Relaxed crystal structures

CeB2C2 (P4/mbm), relaxed in PBE:
{"group": "P4/mbm", "cell": {"a": 5.376, "c": 3.773}, "sites": [["Ce", "2a", 0, 0, 0], ["B", "4h", 0.1369, 0.6369, 0.5], ["C", "4h", 0.3383, 0.8383, 0.5]]}

CeB2C (R-3m), relaxed in PBE:
{"group": "R-3m", "cell": {"a": 6.611, "c": 11.282}, "sites": [["Ce", "3a", 0, 0, 0], ["Ce", "6c", 0, 0, 0.3135], ["B", "18g", 0.2749, 0, 0.5], ["C", "9d", 0.5, 0, 0.5]]}

CeB3C3 (Pm-3n), relaxed in PBE:
{"group": "Pm-3n", "cell": {"a": 4.87}, "sites": [["Ce", "2a", 0, 0, 0], ["B", "6c", 0.25, 0, 0.5], ["C", "6d", 0.25, 0.5, 0]]}

Ce2B7C (Pmc21), relaxed in PBE:
{"group": "Pmc2_1", "cell": {"a": 4.124, "b": 7.014, "c": 7.007}, "sites": [["Ce", "2a", 0, 0.0677, 0.813], ["Ce", "2a", 0, 0.4381, 0.1836], ["B", "4c", 0.2006, 0.7547, -0.0053], ["C", "2b", 0.5, 0.8372, 0.5851], ["B", "2b", 0.5, 0.6681, 0.4164], ["B", "2b", 0.5, 0.9372, 0.0341], ["B", "2b", 0.5, 0.719, 0.1747], ["B", "2b", 0.5, 0.5754, 0.9594], ["B", "2b", 0.5, 0.7932, 0.8126]]}

CeB3C (P4/mbm), relaxed in PBE:
{"group": "P4/mbm", "cell": {"a": 6.857, "c": 4.17}, "sites": [["Ce", "4g", 0.3191, 0.8191, 0], ["B", "4e", 0, 0, 0.1989], ["C", "4h", 0.0822, 0.5822, 0.5], ["B", "8j", 0.1857, 0.0361, 0.5]]}

CeB4C2 (I4/mmm), relaxed in PBE:
{"group": "I4/mmm", "cell": {"a": 4.85, "c": 5.035}, "sites": [["Ce", "2a", 0, 0, 0], ["B", "8j", 0.2279, 0.5, 0], ["C", "4d", 0, 0.5, 0.25]]}

Ce2B7C (P4bm), relaxed in PBE:
{"group": "P4bm", "cell": {"a": 7.173, "c": 3.955}, "sites": [["Ce", "4c", 0.3122, 0.8122, 0], ["C", "2a", 0, 0, 0.21], ["B", "2a", 0, 0, 0.8183], ["B", "4c", 0.0892, 0.5892, 0.4906], ["B", "8d", 0.1754, 0.0387, 0.504]]}

La2B7C (P4bm), no spin, relaxed in PBE:
{"group": "P4bm", "cell": {"a": 7.311, "c": 4.045}, "sites": [["La", "4c", 0.3158, 0.8158, 0], ["C", "2a", 0, 0, 0.2123], ["B", "2a", 0, 0, 0.8151], ["B", "4c", 0.0903, 0.5903, 0.4928], ["B", "8d", 0.1729, 0.0395, 0.5033]]}
